Relaxed surfaces of In3Sn2Zr5Au3Pt2 (Imm2)

Miller indices refer to the conventional cell with roughly a = 4.5 Å, b = 22.5 Å, c = 6.4 Å. A slab's termination, or an adsorbate's site, needn't be the most stable one. Unless it was free, the lattice is the bulk crystal's, which may come from another functional.

A (051) slab (9 Au, 9 In, 6 Pt, 6 Sn and 15 Zr atoms), relaxed in r2SCAN with the first 15 atoms held:
45
Lattice="4.5442 0 0 2.2721 19.7194 0 0 0 24.3472" pbc="T T F"
In 2.272 3.908 11.233
In 4.544 15.774 11.216
Sn 4.544 7.877 11.251
In 2.272 11.791 11.272
Sn 2.272 19.708 11.251
Pt 2.272 1.273 12.156
Au 4.544 5.242 12.175
Pt 2.272 9.159 12.157
Au 4.544 13.133 12.188
Au 2.272 17.088 12.173
Zr 4.544 2.569 13.055
Zr 2.272 6.598 13.131
Zr 4.544 10.441 13.077
Zr 2.272 14.475 13.128
Zr 4.544 18.422 13.122
Sn 4.544 2.638 7.749
In 4.544 10.497 7.746
In 2.272 6.509 7.775
Sn 2.272 14.472 7.754
In 4.544 18.345 7.751
Pt 2.272 3.881 8.503
Au 4.544 7.862 8.488
Au 2.272 11.83 8.471
Pt 4.544 15.724 8.5
Au 2.272 19.706 8.468
Zr 4.544 5.196 9.31
Zr 4.544 13.15 9.342
Zr 2.272 17.045 9.291
Zr 2.272 1.31 9.356
Zr 2.272 9.195 9.355
In 2.272 1.317 14.918
Sn 4.544 5.238 14.941
In 2.272 9.194 14.932
Sn 4.544 13.107 14.944
In 2.272 17.064 14.969
Pt 2.272 6.54 15.931
Pt 2.272 14.413 15.93
Au 4.544 2.632 16.013
Au 4.544 10.499 16.027
Au 4.544 18.384 16.026
Zr 0 -0.002 16.649
Zr 4.544 7.825 16.61
Zr 4.544 15.687 16.618
Zr 2.272 3.991 16.67
Zr 2.272 11.861 16.678

A (010) slab (3 Au, 3 In, 2 Pt, 2 Sn and 5 Zr atoms), relaxed in r2SCAN:
15
Lattice="4.5442 0 0 0 6.4448 0 0 0 24.0889" pbc="T T F"
In 0 0.123 7.579
Au 2.272 1.695 7.563
Zr 0 3.212 7.556
Sn 2.272 3.216 9.804
Pt 0 4.772 9.764
Zr 2.272 6.348 9.758
Au 2.272 1.575 12.044
Zr 0 3.236 12.044
In 0 6.405 12.044
Sn 2.272 3.216 14.285
Pt 0 4.772 14.325
Zr 2.272 6.348 14.331
In 0 0.123 16.51
Au 2.272 1.695 16.526
Zr 0 3.212 16.533

A (101) slab (9 Au, 9 In, 6 Pt, 6 Sn and 15 Zr atoms), relaxed in r2SCAN with the first 15 atoms held:
45
Lattice="7.8857 0 0 -3.9429 11.3693 0 0 0 24.3272" pbc="T T F"
Zr 3.908 2.261 11.214
Zr -0.035 9.109 11.214
Zr 0.058 0 11.279
Zr 0.049 4.544 11.273
Zr 3.991 6.825 11.273
Au 5.278 0 12.18
Pt 1.309 2.273 12.162
Au 5.286 4.538 12.186
Au 1.344 6.831 12.186
Pt -2.634 9.097 12.162
In 2.634 0 13.096
Sn 6.602 2.274 13.113
In 2.649 4.513 13.106
In -1.294 6.856 13.106
Sn 2.659 9.095 13.113
Zr 2.704 0 7.71
Zr 6.493 2.266 7.703
Zr 2.683 4.504 7.708
Zr -1.26 6.865 7.708
Zr 2.55 9.104 7.703
Au 0.005 0 8.334
Au 0.016 4.542 8.335
Au 3.959 6.827 8.335
Pt 3.943 2.269 8.401
Pt 0 9.1 8.401
In 5.268 0 9.421
Sn 1.318 2.269 9.407
In 5.278 4.546 9.412
In 1.336 6.823 9.412
Sn -2.625 9.1 9.407
Zr 5.304 0 15.029
Zr 1.291 2.255 14.993
Zr 5.302 4.565 15.046
Zr 1.359 6.804 15.046
Zr -2.652 9.114 14.993
Pt 6.58 2.274 15.782
Pt 2.638 9.096 15.782
Au 2.64 0 15.905
Au 2.653 4.534 15.905
Au -1.29 6.836 15.905
In 7.856 0 16.618
Sn 4.008 2.275 16.565
In 0.005 4.505 16.621
In 3.947 6.865 16.621
Sn 0.065 9.095 16.565

A (031) slab (9 Au, 9 In, 6 Pt, 6 Sn and 15 Zr atoms), relaxed in r2SCAN with the first 20 atoms held:
45
Lattice="4.5442 0 0 2.2721 14.9237 0 0 0 30.1558" pbc="T T F"
Zr 2.272 5.226 11.938
Sn 4.544 14.577 12.41
Au 4.544 11.796 12.649
Zr 4.544 8.987 12.836
In 4.544 3.439 13.405
Pt 4.544 0.67 13.608
Zr 2.272 12.87 13.913
In 2.272 7.311 14.342
Au 2.272 4.51 14.627
Zr 2.272 1.683 14.817
Sn 4.544 11.112 15.356
Au 4.544 8.345 15.597
Zr 4.544 5.576 15.871
In 2.272 14.912 16.315
Pt 2.272 12.131 16.552
Zr 2.272 9.401 16.848
Sn 2.272 3.828 17.32
Au 2.272 1.047 17.559
Zr 4.544 13.162 17.746
In 4.544 7.614 18.315
Sn 4.544 10.076 7.894
In 2.272 13.993 8.713
Pt 2.272 11.225 8.814
Zr 2.272 8.466 9.03
Au 2.272 0.245 9.711
In 2.272 3.018 9.677
Zr 4.544 12.367 9.874
Sn 4.544 6.903 10.38
Au 4.544 4.146 10.711
Zr 4.544 1.357 10.887
In 2.272 10.692 11.457
Pt 2.272 7.951 11.675
Pt 4.544 4.856 18.494
Zr 4.544 2.146 18.828
In 2.272 11.464 19.247
Au 2.272 8.638 19.645
Zr 2.272 5.857 19.73
Sn 2.272 0.3 20.213
Zr 4.544 9.731 20.623
Au 4.544 12.45 20.625
In 4.544 4.203 21.219
Pt 4.544 1.297 21.472
Zr 2.272 13.589 21.628
Zr 2.272 2.46 22.312
Au 2.272 5.245 22.441

A (011) slab (6 Au, 6 In, 4 Pt, 4 Sn and 10 Zr atoms), relaxed in r2SCAN with the first 12 atoms held:
30
Lattice="4.5442 0 0 2.2721 11.8172 0 0 0 26.7273" pbc="T T F"
In 4.544 4.343 11.239
Pt 2.272 9.184 11.512
Zr 2.272 2.158 11.794
In 2.272 11.812 12.452
Au 2.272 4.81 12.796
Zr 4.544 9.626 13.027
In 2.272 7.475 13.701
Au 2.272 0.441 14.024
Zr 4.544 5.262 14.37
Sn 2.272 3.07 14.962
Au 4.544 7.894 15.271
Zr 4.544 0.893 15.62
In 2.272 5.328 7.655
Au 4.545 10.647 8.016
Zr 4.544 3.426 8.117
Sn 2.272 1.494 8.63
Au 4.544 6.035 9.086
Zr 2.272 11.011 9.508
Sn 4.544 8.665 9.914
Pt 4.544 1.765 10.309
Zr 2.272 6.606 10.637
Sn 4.544 10.482 16.165
Pt 4.544 3.496 16.431
Zr 2.272 8.358 16.895
In 4.544 6.063 17.492
Pt 2.272 10.928 17.692
Zr 2.272 3.705 17.998
In 4.544 1.827 18.724
Au 2.272 6.425 18.923
Zr 4.544 11.722 18.905

A (071) slab (12 Au, 12 In, 8 Pt, 8 Sn and 20 Zr atoms), relaxed in r2SCAN with the first 24 atoms held:
60
Lattice="4.5442 0 0 2.2721 25.26 0 0 0 27.4578" pbc="T T F"
In 2.272 25.244 11.522
Pt 4.544 5.315 11.664
Zr 4.544 10.715 11.842
Sn 4.544 21.37 12.116
Au 2.272 1.443 12.257
Zr 2.272 6.718 12.385
In 2.272 17.474 12.66
Pt 2.272 22.774 12.822
Zr 4.544 2.924 13.004
In 4.544 13.542 13.301
Au 4.544 18.914 13.414
Zr 4.544 24.188 13.521
Sn 2.272 9.668 13.856
Au 2.272 15.004 14.011
Zr 2.272 20.374 14.156
In 4.544 5.739 14.423
Pt 4.544 11.07 14.564
Zr 4.544 16.47 14.742
Sn 2.272 1.865 15.017
Au 2.272 7.198 15.158
Zr 2.272 12.473 15.285
In 2.272 23.229 15.561
Pt 4.544 3.269 15.723
Zr 4.544 8.679 15.905
In 4.544 2.186 7.729
Au 2.272 3.646 8.311
Sn 4.544 23.539 8.263
Pt 2.272 24.901 8.817
In 2.272 19.542 8.857
Zr 4.544 4.999 8.976
Zr 2.272 1.057 9.431
Sn 4.544 15.693 9.43
Au 4.544 21.005 9.356
In 2.272 11.749 10.028
Pt 2.272 17.046 9.976
Zr 2.272 22.45 10.037
In 4.544 7.86 10.545
Au 4.544 13.175 10.531
Zr 4.544 18.475 10.565
Sn 2.272 3.924 11.002
Au 2.272 9.237 11.147
Zr 2.272 14.619 11.193
In 4.544 19.307 16.185
Zr 2.272 4.685 16.437
Au 4.544 24.698 16.436
Sn 2.272 15.393 16.74
Zr 4.544 0.9 16.984
Au 2.272 20.764 17.027
In 4.544 11.526 17.311
Pt 4.544 16.826 17.517
Zr 4.544 22.19 17.451
Sn 2.272 7.668 17.889
Zr 2.272 18.189 18.017
Au 2.272 12.977 18.187
In 4.544 3.808 18.495
Zr 4.544 14.415 18.64
Pt 4.544 9.068 18.67
Au 2.272 5.275 19.19
Zr 2.272 10.42 19.186
Zr 4.544 6.64 19.809

A (150) slab (12 Au, 12 In, 8 Pt, 8 Sn and 20 Zr atoms), relaxed in r2SCAN with the first 25 atoms held:
60
Lattice="6.4448 0 0 -3.2224 16.0724 0 0 0 27.8713" pbc="T T F"
Zr 3.275 0 12.328
In 6.427 0 12.328
Zr -0.061 3.205 12.319
Sn 3.235 3.215 12.329
In 0.001 6.405 12.304
Zr 3.263 6.427 12.326
Zr 0.041 9.646 12.331
Sn 0.013 12.858 12.328
Zr 3.161 12.867 12.338
In 3.223 9.668 12.353
Pt 4.806 1.608 13.935
Au 1.626 4.816 13.929
Au -1.597 8.044 13.942
Pt 1.584 11.253 13.936
Au -1.607 14.466 13.936
Sn 3.235 0.003 15.543
In 0.001 3.193 15.519
Zr 3.263 3.215 15.541
Zr 0.041 6.434 15.545
Sn 0.013 9.646 15.543
Zr 0.052 12.86 15.543
In 3.205 12.86 15.543
Zr 3.161 16.066 15.534
In 3.223 6.456 15.567
Zr 3.161 9.655 15.552
Pt 4.772 1.617 7.887
Au 1.69 11.216 7.85
In 0.12 3.379 8.942
Sn 3.223 6.389 8.991
In -0.076 9.464 8.957
In 3.348 13.039 9.016
Sn -0.159 15.955 9.01
Zr 3.268 3.338 9.16
Zr -0.099 6.397 9.201
Zr 3.404 9.426 9.16
Zr -0.034 12.993 9.152
Zr 3.128 16.065 9.209
Au 1.608 1.631 10.721
Au 1.621 8.015 10.741
Au -1.597 11.247 10.715
Pt 4.829 4.817 10.778
Pt 1.579 14.467 10.768
Au 1.624 1.599 17.133
Au 4.853 4.824 17.138
Pt 1.616 8.053 17.129
Au -1.626 11.246 17.148
Pt 1.579 14.48 17.101
Zr 0.164 3.316 18.717
Zr 3.112 6.372 18.676
Zr 0.102 9.664 18.693
Zr 3.132 12.924 18.673
Zr -0.05 15.967 18.719
Sn 0.165 6.297 18.842
Sn -0.199 13.036 18.845
In 3.139 3.334 18.908
In 3.216 9.651 18.905
In -3.105 15.92 18.866
Pt 1.496 11.375 20.037
Au 4.886 1.616 20.086
Au -1.528 7.949 20.127

A (001) slab (24 Au, 24 In, 16 Pt, 16 Sn and 40 Zr atoms), relaxed in r2SCAN with the first 50 atoms held:
120
Lattice="9.0884 0 0 4.5442 22.7387 0 0 0 27.9315" pbc="T T F"
Zr 4.544 9.109 12.3
Zr 9.088 9.109 12.3
In 2.272 11.369 12.343
In 6.816 11.369 12.343
Zr 4.544 13.63 12.3
Zr 9.088 13.63 12.3
Zr 0 0 12.413
Zr 4.544 0 12.413
Sn 2.272 2.274 12.374
Sn 6.816 2.274 12.374
Zr 4.544 4.544 12.402
Zr 9.088 4.544 12.402
In 2.272 6.856 12.362
In 6.816 6.856 12.362
In 6.816 15.883 12.362
In 11.36 15.883 12.362
Zr 4.544 18.194 12.402
Zr 9.088 18.194 12.402
Sn 6.816 20.465 12.374
Sn 11.36 20.465 12.374
Pt 4.544 2.273 13.945
Pt 9.088 2.273 13.945
Pt 4.544 20.466 13.945
Pt 9.088 20.466 13.945
Au 4.544 6.831 13.987
Au 9.088 6.831 13.987
Au 4.544 11.369 13.977
Au 9.088 11.369 13.977
Au 4.544 15.908 13.987
Au 9.088 15.908 13.987
Zr 2.272 2.261 15.522
Zr 6.816 2.261 15.522
Zr 6.816 20.478 15.522
Zr 11.36 20.478 15.522
In 0 0 15.566
In 4.544 0 15.566
In 4.544 4.513 15.584
In 9.088 4.513 15.584
Zr 2.272 6.825 15.625
Zr 6.816 6.825 15.625
Sn 4.544 9.095 15.596
Sn 9.088 9.095 15.596
Zr 2.272 11.369 15.636
Zr 6.816 11.369 15.636
Sn 4.544 13.644 15.596
Sn 9.088 13.644 15.596
Zr 6.816 15.914 15.625
Zr 11.36 15.914 15.625
In 4.544 18.225 15.584
In 9.088 18.225 15.584
Pt 9.089 2.243 7.785
Au 9.089 6.783 7.843
Pt 4.545 20.496 7.791
Au 9.089 11.428 7.915
Au 4.543 15.853 7.86
In 4.544 4.487 8.993
Sn 4.545 9.102 9.041
Sn 9.088 13.81 9.048
In 9.088 18.246 9.004
In 9.088 22.735 8.952
In 0 0.004 9.137
Zr 2.375 2.258 9.125
Zr 6.714 2.257 9.124
In 9.088 4.485 9.134
Sn 9.088 9.083 9.119
Sn 4.545 13.493 9.085
In 4.545 18.218 9.09
Zr 6.909 20.479 9.127
Zr 11.266 20.478 9.127
Zr 2.554 6.836 9.222
Zr 6.535 6.835 9.222
Zr 7.029 15.921 9.224
Zr 11.147 15.92 9.225
Zr 2.498 11.354 9.252
Zr 6.592 11.354 9.252
Au 2.285 0 10.774
Au 6.804 0 10.774
Au 2.281 4.533 10.776
Au 6.807 4.533 10.776
Pt 2.281 9.089 10.761
Pt 6.807 9.089 10.761
Pt 6.826 13.647 10.755
Pt 11.351 13.647 10.755
Au 6.815 18.21 10.78
Au 11.361 18.21 10.78
Au 2.246 0 17.179
Au 6.842 0 17.179
Au 2.257 4.514 17.188
Au 6.832 4.514 17.188
Pt 2.254 9.081 17.153
Pt 6.834 9.082 17.153
Pt 6.816 13.657 17.151
Pt 11.361 13.657 17.151
Au 6.8 18.225 17.187
Au 11.376 18.225 17.187
Zr 4.544 0 18.698
Zr 4.544 4.48 18.728
Zr 4.544 9.086 18.652
Zr 9.088 9.127 18.706
Zr 9.088 13.584 18.693
Zr 4.544 13.675 18.695
Zr 9.088 18.279 18.724
Zr 0 0.001 18.805
Zr 9.088 4.493 18.823
Zr 4.544 18.225 18.82
In 2.048 6.816 18.938
In 7.04 6.816 18.938
In 6.997 11.369 18.894
In 11.18 11.369 18.894
In 6.6 15.923 18.936
In 11.576 15.923 18.936
Sn 2.07 2.26 18.996
Sn 7.018 2.26 18.996
Sn 6.612 20.478 18.997
Sn 11.565 20.478 18.997
Pt 4.544 2.226 20.021
Pt 9.088 20.518 20.027
Au 9.088 15.96 20.148
Au 4.544 6.808 20.163
Au 4.544 11.336 20.187
